Relaxed point defects in TaVO5 (Pnma)

Each is one defect in a periodic cell, named by the atoms that it adds and removes. Nearby atoms may have rearranged, and its site needn't be the most stable one. Unless it was free, the lattice is the bulk crystal's, which may come from another functional.

One interstitial H atom (HO80Ta16V16, charge -1), loosely relaxed in r2SCAN+rVV10:
113
Lattice="0 11.0821 6.9542 0 11.0821 -6.9542 -11.8724 0 6.9542" pbc="T T T"
O -0.981 12.636 -4.682
O -3.52 12.444 -3.602
V -1.829 12.434 -3.227
O -1.392 10.946 -2.513
O -1.558 5.411 -2.406
O -1.592 16.485 -2.392
O -1.399 8.193 -2.267
O -1.472 13.73 -2.168
O -4.804 15.49 -1.316
O -5.074 9.802 -1.235
O -7.581 11.149 -1.205
O -6.825 13.741 -1.161
Ta -0.645 4.094 -1.076
Ta -0.699 9.687 -1.065
Ta -0.696 15.235 -1.058
O -2.453 9.8 -0.21
V -7.828 12.571 -0.234
O -2.362 4.176 -0.115
O -0.008 5.613 -0.106
O -0.052 11.189 -0.077
O -2.351 15.301 -0.007
V -4.055 4.159 0.213
O -0.044 8.398 0.175
V -4.133 9.721 0.202
V -4.064 15.304 0.225
O -9.473 12.106 0.415
O -4.398 2.68 0.969
O -4.421 8.258 0.99
O -4.507 13.828 0.959
O -4.479 19.346 1.025
Ta -11.164 12.388 1.142
O -4.48 5.476 1.211
O -6.852 6.998 1.226
O -4.568 11.046 1.179
O -4.522 16.602 1.214
O -6.951 12.613 1.282
O -0.934 6.793 2.25
O -0.908 12.493 2.261
Ta -5.309 12.551 2.327
O -0.905 17.932 2.276
Ta -5.209 1.438 2.366
Ta -5.247 6.949 2.396
Ta -5.275 18.1 2.421
O -10.372 8.161 2.53
O -10.716 10.924 2.489
O -10.34 13.711 2.481
O -3.522 12.517 3.246
O -5.773 2.991 3.298
V -9.955 4.093 3.268
O -3.507 7.017 3.316
O -5.877 8.491 3.345
V -10.027 15.175 3.267
O -3.522 18.067 3.32
V -10.077 9.617 3.358
O -5.842 14.02 3.425
O -5.897 19.564 3.428
O -6.008 0.158 3.511
O -6.008 11.256 3.545
O -6.001 5.727 3.565
O -8.375 9.791 3.614
O -6.022 16.782 3.567
V -1.836 6.853 3.706
V -1.866 12.418 3.691
O -8.351 15.248 3.681
V -1.844 17.939 3.724
O -8.299 4.115 3.765
Ta -6.632 9.754 4.526
O -1.541 10.949 4.492
Ta -6.51 4.142 4.632
O -1.337 8.183 4.643
Ta -6.613 15.292 4.592
Ta -6.692 20.905 4.586
O -10.963 4.18 4.66
O -1.448 13.73 4.701
O -10.981 15.243 4.7
O -10.863 9.572 4.882
O -7.361 8.243 5.727
O -5.014 9.742 5.677
O -4.962 15.336 5.711
O -7.329 13.816 5.803
O -7.394 19.402 5.777
Ta -0.688 9.681 5.869
O -7.427 11.017 5.928
O -7.444 16.592 5.929
O -7.389 5.455 5.963
H -8.831 2.66 6.302
V -7.766 6.924 6.728
O -2.443 9.646 6.748
V -7.759 12.463 6.748
V -7.774 18.049 6.737
O -0.169 11.163 6.93
O -11.869 16.727 6.867
O -11.711 2.822 7.011
O -9.461 6.987 7.11
V -4.117 9.691 7.141
O -9.446 12.488 7.118
O -11.782 13.966 7.073
O -9.449 18.1 7.136
O -11.832 19.487 7.082
Ta -11.18 6.897 8.048
O -4.478 11.054 8.093
Ta -11.169 12.465 8.064
Ta -11.168 17.999 8.08
O -6.886 7.008 8.201
O -6.864 12.507 8.206
O -10.415 5.411 9.218
O -10.481 10.946 9.232
O -10.329 16.492 9.205
O -10.281 13.709 9.427
O -10.431 8.16 9.468
V -10.062 9.634 10.228
O -8.372 9.681 10.511
O -10.912 9.745 11.726
